Relaxed structures from a DFT study of these cases:
- the reaction Zn* + F* + CH3COOH(g) → Zn(CH3COO)* + HF(g) at a top Zn atom (originally bonded to 4 F and 1 O) on fluorinated wurtzite ZnO(10-10), with 11.9 F per nm²
- the reaction Zn(CH3COO)* + F* → Zn vacancy + ZnF(CH3COO)(g) at a top Zn atom (originally bonded to 4 F and 1 O) on fluorinated wurtzite ZnO(10-10), with 11.9 F per nm²
- the reaction Zn* + 2 F* → Zn vacancy + ZnF2(g) at a top Zn atom (originally bonded to 4 F and 1 O) on fluorinated wurtzite ZnO(10-10), with 11.9 F per nm²
- the reaction Zn* + 2 F* + CH3COOH(g) → Zn vacancy + ZnF(CH3COO)(g) + HF(g) at a top Zn atom (originally bonded to 4 F and 1 O) on fluorinated wurtzite ZnO(10-10), with 11.9 F per nm²
- a top Zn atom (originally bonded to 4 F and 1 O) carrying 1 CH3COO (the surface has 1 F fewer) on fluorinated wurtzite ZnO(10-10), with 11.9 F per nm²

They can include metastable forms and reference structures, such as a clean host or a free molecule. Learned potentials proposed many of the starting structures, and made any amorphous part.

A slab (2 C, 31 F, 3 H, 50 O and 64 Zn atoms), relaxed in r2SCAN+rVV10 with the first 72 atoms held:
150
Lattice="12.232 0 0 -5.4269 10.9622 0 0 0 32.5" pbc="T T F"
F 7.604 2.604 6
F 3.189 5.344 6
F -1.225 8.085 6
F 6.592 10.825 6
F 5.708 0.108 6.566
F 1.293 2.848 6.566
F 9.11 5.589 6.566
F 4.696 8.329 6.566
Zn 0.763 1.065 7.164
Zn 8.58 3.806 7.164
Zn 4.166 6.546 7.164
Zn -0.249 9.287 7.164
Zn 6.806 1.475 7.353
Zn 2.391 4.216 7.353
Zn -2.023 6.957 7.353
Zn 5.794 9.697 7.353
O 2.419 0.333 7.753
O 10.237 3.073 7.753
O 5.822 5.814 7.753
O 1.407 8.554 7.753
F 8.484 0.379 7.923
F 4.069 3.119 7.923
F -0.345 5.86 7.923
F 7.472 8.6 7.923
O 11.643 0.29 8.563
Zn 10.093 1.431 8.645
O 7.228 3.031 8.563
Zn 5.678 4.171 8.645
O 2.813 5.771 8.563
Zn 1.264 6.912 8.645
O -1.601 8.512 8.563
Zn -3.151 9.652 8.645
Zn 3.641 1.34 8.679
Zn -0.774 4.081 8.679
Zn 7.043 6.822 8.679
Zn 2.629 9.562 8.679
F 5.519 0.695 8.988
F 1.105 3.436 8.988
F 8.922 6.176 8.988
F 4.507 8.917 8.988
Zn 12.2 0.006 10.413
Zn 7.785 2.747 10.413
Zn 3.371 5.487 10.413
Zn -1.044 8.228 10.413
O 9.46 1.704 10.505
O 5.045 4.444 10.505
O 0.63 7.185 10.505
O -3.784 9.925 10.505
O 3.331 1.725 10.573
O -1.083 4.466 10.573
O 6.734 7.206 10.573
O 2.319 9.947 10.573
Zn 6.114 0.017 10.766
Zn 1.699 2.757 10.766
Zn -2.716 5.498 10.766
Zn 5.102 8.238 10.766
Zn 9.171 0.023 11.44
Zn 10.832 2.724 11.447
Zn 4.756 2.763 11.44
Zn 0.342 5.504 11.44
Zn 6.417 5.465 11.447
Zn -4.073 8.244 11.44
Zn 2.002 8.205 11.447
Zn -2.412 10.946 11.447
O 0.27 1.677 11.48
O 6.446 1.766 11.519
O 8.087 4.417 11.48
O 2.031 4.507 11.519
O -2.384 7.247 11.519
O 3.673 7.158 11.48
O -0.742 9.898 11.48
O 5.433 9.988 11.519
O 2.479 0.299 13.339
O 8.656 0.389 13.307
Zn 0.798 1.334 13.347
O 4.245 3.133 13.309
Zn 8.617 4.058 13.343
O 5.892 5.771 13.346
O -0.159 5.864 13.324
Zn 4.199 6.79 13.343
O 1.476 8.513 13.338
O 7.662 8.599 13.311
Zn -0.194 9.564 13.339
Zn 6.983 1.416 13.376
O 10.305 3.031 13.352
Zn 2.558 4.146 13.382
Zn -1.833 6.899 13.374
Zn 5.988 9.618 13.363
Zn 7.344 6.842 14.05
Zn 2.91 9.594 14.037
Zn 3.902 1.384 14.061
Zn -0.513 4.128 14.092
O 5.548 0.355 14.213
O 1.124 3.079 14.227
O 8.978 5.8 14.197
O 4.543 8.555 14.187
O 11.663 0.332 14.308
O 7.27 3.072 14.348
O 2.843 5.812 14.341
O -1.541 8.572 14.307
Zn 9.991 1.363 14.416
Zn 5.585 4.103 14.422
Zn 1.168 6.857 14.439
Zn -3.225 9.582 14.414
F 3.309 2.063 15.84
F 6.726 7.491 15.831
F 2.287 10.23 15.828
F -1.072 4.739 15.923
Zn 0.068 0.026 16.138
Zn 1.41 2.713 16.129
Zn 9.283 5.472 16.109
Zn 4.852 8.153 16.064
Zn 0.41 10.936 16.106
Zn 7.932 2.793 16.194
Zn 3.45 5.507 16.201
Zn -0.928 8.319 16.182
O -3.805 9.887 16.245
O 9.44 1.591 16.283
O 5.026 4.386 16.274
O 0.626 7.193 16.284
F -2.669 7.35 16.597
F 6.311 1.732 16.889
F 1.79 4.505 16.862
F 5.259 9.931 16.854
O 0.273 1.63 17.084
O 8.079 4.449 17.058
O 3.689 7.156 17.062
O -0.825 9.972 17.056
Zn 8.972 0.007 17.429
Zn 4.636 2.826 17.479
Zn 0.142 5.675 17.541
Zn 8.003 8.332 17.458
Zn 6.396 5.177 17.607
Zn 2.027 7.878 17.647
Zn -2.489 10.694 17.637
Zn 10.813 2.195 17.708
F 3.514 1.495 18.274
F 6.973 6.923 18.271
F 2.446 9.657 18.278
O -0.958 3.898 18.525
O -1.604 5.975 18.578
F 5.517 3.927 18.814
F 1.276 6.571 18.842
F -3.45 9.477 18.809
F 9.772 1.039 18.861
C -1.777 4.796 18.965
H 8.994 3.445 19.752
C 9.393 4.44 19.944
H 8.607 5.189 19.94
H 9.858 4.424 20.934

A slab (2 C, 31 F, 3 H, 50 O and 64 Zn atoms), relaxed in r2SCAN+rVV10 with the first 72 atoms held:
150
Lattice="12.232 0 0 -5.4269 10.9622 0 0 0 32.5" pbc="T T F"
F 7.604 2.604 6
F 3.189 5.344 6
F -1.225 8.085 6
F 6.592 10.825 6
F 5.708 0.108 6.566
F 1.293 2.848 6.566
F 9.11 5.589 6.566
F 4.696 8.329 6.566
Zn 0.763 1.065 7.164
Zn 8.58 3.806 7.164
Zn 4.166 6.546 7.164
Zn -0.249 9.287 7.164
Zn 6.806 1.475 7.353
Zn 2.391 4.216 7.353
Zn -2.023 6.957 7.353
Zn 5.794 9.697 7.353
O 2.419 0.333 7.753
O 10.237 3.073 7.753
O 5.822 5.814 7.753
O 1.407 8.554 7.753
F 8.484 0.379 7.923
F 4.069 3.119 7.923
F -0.345 5.86 7.923
F 7.472 8.6 7.923
O 11.643 0.29 8.563
Zn 10.093 1.431 8.645
O 7.228 3.031 8.563
Zn 5.678 4.171 8.645
O 2.813 5.771 8.563
Zn 1.264 6.912 8.645
O -1.601 8.512 8.563
Zn -3.151 9.652 8.645
Zn 3.641 1.34 8.679
Zn -0.774 4.081 8.679
Zn 7.043 6.822 8.679
Zn 2.629 9.562 8.679
F 5.519 0.695 8.988
F 1.105 3.436 8.988
F 8.922 6.176 8.988
F 4.507 8.917 8.988
Zn 12.2 0.006 10.413
Zn 7.785 2.747 10.413
Zn 3.371 5.487 10.413
Zn -1.044 8.228 10.413
O 9.46 1.704 10.505
O 5.045 4.444 10.505
O 0.63 7.185 10.505
O -3.784 9.925 10.505
O 3.331 1.725 10.573
O -1.083 4.466 10.573
O 6.734 7.206 10.573
O 2.319 9.947 10.573
Zn 6.114 0.017 10.766
Zn 1.699 2.757 10.766
Zn -2.716 5.498 10.766
Zn 5.102 8.238 10.766
Zn 9.171 0.023 11.44
Zn 10.832 2.724 11.447
Zn 4.756 2.763 11.44
Zn 0.342 5.504 11.44
Zn 6.417 5.465 11.447
Zn -4.073 8.244 11.44
Zn 2.002 8.205 11.447
Zn -2.412 10.946 11.447
O 0.27 1.677 11.48
O 6.446 1.766 11.519
O 8.087 4.417 11.48
O 2.031 4.507 11.519
O -2.384 7.247 11.519
O 3.673 7.158 11.48
O -0.742 9.898 11.48
O 5.433 9.988 11.519
O 2.483 0.293 13.346
O 8.662 0.397 13.303
Zn 0.805 1.336 13.35
O 10.3 3.041 13.342
O 4.247 3.129 13.308
Zn 8.604 4.054 13.34
O 5.878 5.769 13.34
O -0.159 5.876 13.314
Zn 4.197 6.802 13.346
O 1.475 8.52 13.335
O 7.661 8.615 13.31
Zn 6.977 1.407 13.381
Zn 2.568 4.148 13.377
Zn -1.841 6.896 13.38
Zn -0.209 9.552 13.35
Zn 5.978 9.624 13.372
Zn 7.308 6.863 14.037
Zn 2.91 9.601 14.038
Zn 3.912 1.38 14.06
Zn -0.507 4.129 14.055
O 5.545 0.342 14.222
O 1.128 3.091 14.228
O 8.939 5.815 14.173
O 4.54 8.556 14.21
O 11.67 0.338 14.312
O 7.26 3.07 14.348
O 2.843 5.814 14.336
Zn 9.997 1.372 14.41
Zn 5.579 4.107 14.429
Zn 1.174 6.866 14.426
O -1.533 8.546 14.355
Zn -3.213 9.571 14.419
F 3.32 2.074 15.837
F -1.147 4.827 15.832
F 6.703 7.505 15.824
F 2.301 10.269 15.802
Zn 0.097 0.034 16.139
Zn 1.437 2.74 16.131
Zn 9.17 5.445 16.071
Zn 4.826 8.171 16.106
Zn 0.429 10.907 16.118
Zn 7.904 2.79 16.205
Zn 3.442 5.536 16.195
Zn -0.924 8.251 16.244
O 9.468 1.664 16.268
O 5.001 4.401 16.269
O 0.677 7.152 16.292
O -3.788 9.864 16.258
F -2.656 7.261 16.695
F 6.28 1.733 16.881
F 1.793 4.537 16.912
F 5.297 9.943 16.852
O 0.306 1.641 17.066
O 8.004 4.45 17.069
O 3.638 7.174 17.093
O -0.784 9.924 17.085
Zn 9.071 0.115 17.443
Zn 0.031 5.606 17.406
Zn 4.614 2.829 17.465
Zn 7.999 8.316 17.46
Zn -2.459 10.663 17.625
Zn 10.873 2.342 17.663
Zn 6.348 5.19 17.653
Zn 2.012 7.944 17.683
F 2.565 9.766 18.231
F 3.524 1.461 18.263
F -0.768 4.052 18.254
F 6.893 6.965 18.264
O -0.845 6.78 18.713
F 9.916 1.161 18.839
F 5.387 3.973 18.824
F -3.38 9.417 18.817
O 1.1 7.669 19.358
C -0.139 7.47 19.512
H -1.722 8.58 20.37
C -0.826 8.055 20.703
H -0.164 8.719 21.249
H -1.157 7.24 21.349

A slab (2 C, 31 F, 3 H, 50 O and 64 Zn atoms), relaxed in r2SCAN+rVV10 with the first 72 atoms held:
150
Lattice="12.232 0 0 -5.4269 10.9622 0 0 0 32.5" pbc="T T F"
F 7.604 2.604 6
F 3.189 5.344 6
F -1.225 8.085 6
F 6.592 10.825 6
F 5.708 0.108 6.566
F 1.293 2.848 6.566
F 9.11 5.589 6.566
F 4.696 8.329 6.566
Zn 0.763 1.065 7.164
Zn 8.58 3.806 7.164
Zn 4.166 6.546 7.164
Zn -0.249 9.287 7.164
Zn 6.806 1.475 7.353
Zn 2.391 4.216 7.353
Zn -2.023 6.957 7.353
Zn 5.794 9.697 7.353
O 2.419 0.333 7.753
O 10.237 3.073 7.753
O 5.822 5.814 7.753
O 1.407 8.554 7.753
F 8.484 0.379 7.923
F 4.069 3.119 7.923
F -0.345 5.86 7.923
F 7.472 8.6 7.923
O 11.643 0.29 8.563
Zn 10.093 1.431 8.645
O 7.228 3.031 8.563
Zn 5.678 4.171 8.645
O 2.813 5.771 8.563
Zn 1.264 6.912 8.645
O -1.601 8.512 8.563
Zn -3.151 9.652 8.645
Zn 3.641 1.34 8.679
Zn -0.774 4.081 8.679
Zn 7.043 6.822 8.679
Zn 2.629 9.562 8.679
F 5.519 0.695 8.988
F 1.105 3.436 8.988
F 8.922 6.176 8.988
F 4.507 8.917 8.988
Zn 12.2 0.006 10.413
Zn 7.785 2.747 10.413
Zn 3.371 5.487 10.413
Zn -1.044 8.228 10.413
O 9.46 1.704 10.505
O 5.045 4.444 10.505
O 0.63 7.185 10.505
O -3.784 9.925 10.505
O 3.331 1.725 10.573
O -1.083 4.466 10.573
O 6.734 7.206 10.573
O 2.319 9.947 10.573
Zn 6.114 0.017 10.766
Zn 1.699 2.757 10.766
Zn -2.716 5.498 10.766
Zn 5.102 8.238 10.766
Zn 9.171 0.023 11.44
Zn 10.832 2.724 11.447
Zn 4.756 2.763 11.44
Zn 0.342 5.504 11.44
Zn 6.417 5.465 11.447
Zn -4.073 8.244 11.44
Zn 2.002 8.205 11.447
Zn -2.412 10.946 11.447
O 0.27 1.677 11.48
O 6.446 1.766 11.519
O 8.087 4.417 11.48
O 2.031 4.507 11.519
O -2.384 7.247 11.519
O 3.673 7.158 11.48
O -0.742 9.898 11.48
O 5.433 9.988 11.519
O 2.476 0.304 13.337
O 8.653 0.391 13.307
Zn 0.788 1.323 13.342
O 10.29 3.018 13.342
O 4.252 3.133 13.31
O -0.171 5.865 13.317
Zn 4.221 6.783 13.334
O 1.462 8.527 13.325
O 7.657 8.582 13.32
Zn -0.208 9.578 13.341
Zn 6.981 1.419 13.376
Zn 2.57 4.146 13.373
Zn 8.62 4.079 13.362
O 5.918 5.777 13.354
Zn -1.85 6.898 13.384
Zn 5.99 9.619 13.372
Zn -0.515 4.111 14.039
Zn 2.907 9.595 14.021
Zn 3.896 1.39 14.07
Zn 7.391 6.816 14.09
O 5.543 0.362 14.221
O 1.132 3.078 14.196
O 4.534 8.551 14.17
O 11.655 0.34 14.322
O 7.267 3.074 14.342
O 2.842 5.819 14.326
O 9.025 5.78 14.282
O -1.57 8.59 14.293
Zn 9.974 1.368 14.435
Zn 5.592 4.106 14.422
Zn 1.172 6.866 14.392
Zn -3.256 9.601 14.42
F 3.269 2.068 15.842
F 6.711 7.51 15.83
F 2.279 10.196 15.821
F -0.999 4.565 15.917
Zn 4.826 8.137 16.044
Zn 1.373 2.727 16.092
Zn 0.419 10.949 16.113
Zn 0.032 0.097 16.182
Zn 7.91 2.817 16.202
Zn 3.439 5.519 16.185
Zn 9.401 5.455 16.242
O 0.603 7.223 16.226
Zn -0.955 8.356 16.154
O 9.386 1.586 16.297
O 4.995 4.391 16.261
O -3.835 9.95 16.25
F -2.686 7.395 16.615
F 5.263 9.907 16.795
F 6.277 1.754 16.891
F 1.77 4.514 16.877
O 8.014 4.494 17.015
O 0.188 1.738 17.092
O 3.645 7.169 17.055
O -0.82 9.984 17.062
Zn 0.167 5.697 17.408
Zn 7.953 8.372 17.426
Zn 3.54 10.923 17.412
Zn 4.607 2.842 17.478
Zn 6.356 5.208 17.602
Zn 1.986 7.906 17.626
Zn -2.487 10.697 17.641
Zn 10.724 2.227 17.753
O -1.588 5.603 18.229
F 3.493 1.503 18.278
F 6.934 6.963 18.271
F 2.362 9.674 18.273
F 9.968 0.765 18.815
F 5.444 3.982 18.809
F 1.163 6.608 18.801
F -3.433 9.45 18.799
O 10.3 3.557 19.067
C -2.069 4.797 19.111
H 8.598 6.033 19.81
C 9.395 5.414 20.229
H -2.177 6.086 20.78
H 8.984 4.656 20.887

A slab (2 C, 31 F, 3 H, 50 O and 64 Zn atoms), relaxed in r2SCAN+rVV10 with the first 72 atoms held:
150
Lattice="12.232 0 0 -5.4269 10.9622 0 0 0 32.5" pbc="T T F"
F 7.604 2.604 6
F 3.189 5.344 6
F -1.225 8.085 6
F 6.592 10.825 6
F 5.708 0.108 6.566
F 1.293 2.848 6.566
F 9.11 5.589 6.566
F 4.696 8.329 6.566
Zn 0.763 1.065 7.164
Zn 8.58 3.806 7.164
Zn 4.166 6.546 7.164
Zn -0.249 9.287 7.164
Zn 6.806 1.475 7.353
Zn 2.391 4.216 7.353
Zn -2.023 6.957 7.353
Zn 5.794 9.697 7.353
O 2.419 0.333 7.753
O 10.237 3.073 7.753
O 5.822 5.814 7.753
O 1.407 8.554 7.753
F 8.484 0.379 7.923
F 4.069 3.119 7.923
F -0.345 5.86 7.923
F 7.472 8.6 7.923
O 11.643 0.29 8.563
Zn 10.093 1.431 8.645
O 7.228 3.031 8.563
Zn 5.678 4.171 8.645
O 2.813 5.771 8.563
Zn 1.264 6.912 8.645
O -1.601 8.512 8.563
Zn -3.151 9.652 8.645
Zn 3.641 1.34 8.679
Zn -0.774 4.081 8.679
Zn 7.043 6.822 8.679
Zn 2.629 9.562 8.679
F 5.519 0.695 8.988
F 1.105 3.436 8.988
F 8.922 6.176 8.988
F 4.507 8.917 8.988
Zn 12.2 0.006 10.413
Zn 7.785 2.747 10.413
Zn 3.371 5.487 10.413
Zn -1.044 8.228 10.413
O 9.46 1.704 10.505
O 5.045 4.444 10.505
O 0.63 7.185 10.505
O -3.784 9.925 10.505
O 3.331 1.725 10.573
O -1.083 4.466 10.573
O 6.734 7.206 10.573
O 2.319 9.947 10.573
Zn 6.114 0.017 10.766
Zn 1.699 2.757 10.766
Zn -2.716 5.498 10.766
Zn 5.102 8.238 10.766
Zn 9.171 0.023 11.44
Zn 10.832 2.724 11.447
Zn 4.756 2.763 11.44
Zn 0.342 5.504 11.44
Zn 6.417 5.465 11.447
Zn -4.073 8.244 11.44
Zn 2.002 8.205 11.447
Zn -2.412 10.946 11.447
O 0.27 1.677 11.48
O 6.446 1.766 11.519
O 8.087 4.417 11.48
O 2.031 4.507 11.519
O -2.384 7.247 11.519
O 3.673 7.158 11.48
O -0.742 9.898 11.48
O 5.433 9.988 11.519
O 2.48 0.306 13.343
O 8.67 0.383 13.319
O 4.251 3.126 13.313
Zn 8.613 4.051 13.345
O 5.894 5.755 13.343
O -0.164 5.865 13.311
Zn 4.208 6.773 13.327
O 1.463 8.525 13.325
O 7.655 8.614 13.309
Zn 0.795 1.346 13.354
Zn 6.992 1.409 13.379
O 10.299 3.018 13.359
Zn 2.565 4.136 13.38
Zn -1.825 6.906 13.364
Zn -0.212 9.569 13.35
Zn 5.983 9.646 13.373
Zn 7.331 6.85 14.022
Zn 2.921 9.58 14.024
Zn 3.907 1.384 14.082
Zn -0.526 4.128 14.084
O 5.553 0.35 14.227
O 1.12 3.095 14.232
O 8.972 5.822 14.165
O 4.554 8.534 14.16
O 11.678 0.346 14.336
O 2.841 5.814 14.323
O -1.568 8.568 14.33
O 7.284 3.058 14.359
Zn 5.606 4.086 14.429
Zn 1.175 6.859 14.391
Zn -3.248 9.602 14.419
Zn 9.988 1.362 14.469
F 3.266 2.058 15.847
F 6.762 7.463 15.831
F 2.29 10.128 15.83
F -1.094 4.798 15.874
Zn 4.872 8.105 16.03
Zn 1.375 2.749 16.14
Zn 9.268 5.474 16.056
Zn 0.455 10.939 16.121
Zn 0.079 0.059 16.191
Zn 7.939 2.802 16.242
Zn 3.467 5.543 16.174
O 0.656 7.216 16.238
Zn -0.933 8.316 16.18
O 9.397 1.565 16.332
O 5 4.391 16.257
O -3.799 9.877 16.274
F 5.296 9.878 16.736
F 6.276 1.756 16.885
F 1.862 4.517 16.895
F -2.524 7.226 16.888
O 7.989 4.526 16.963
O 0.198 1.704 17.085
O 3.654 7.193 17.056
O -0.785 9.959 17.059
Zn 3.611 10.92 17.427
Zn 4.599 2.84 17.468
Zn 0.307 5.768 17.488
Zn 8.015 8.323 17.464
Zn 6.346 5.205 17.618
Zn 2.029 8.016 17.609
Zn -2.442 10.667 17.66
Zn 10.787 2.171 17.878
F 3.51 1.481 18.278
F 6.945 6.955 18.287
F 2.371 9.77 18.302
O -0.636 4.452 18.45
F 10.19 0.564 18.82
F 5.417 3.985 18.807
F -3.357 9.407 18.823
F 1.063 6.924 18.865
O 9.807 3.384 19.071
C -1.749 4.439 19.089
H 9.006 5.901 19.491
C -2.229 5.631 19.845
H -1.548 6.474 19.757
H -2.333 5.355 20.895

A molecule (2 C, 1 F, 3 H, 2 O and 1 Zn atoms), relaxed in r2SCAN+rVV10:
9
pbc="F F F"
Zn -1.579 1.603 0.064
F -2.809 2.83 0.117
O -0.73 0.06 1.013
C 0.054 -0.045 0.018
C 1.096 -1.108 -0.037
O -0.08 0.776 -0.948
H 1.197 -1.604 0.923
H 0.806 -1.837 -0.796
H 2.044 -0.676 -0.354
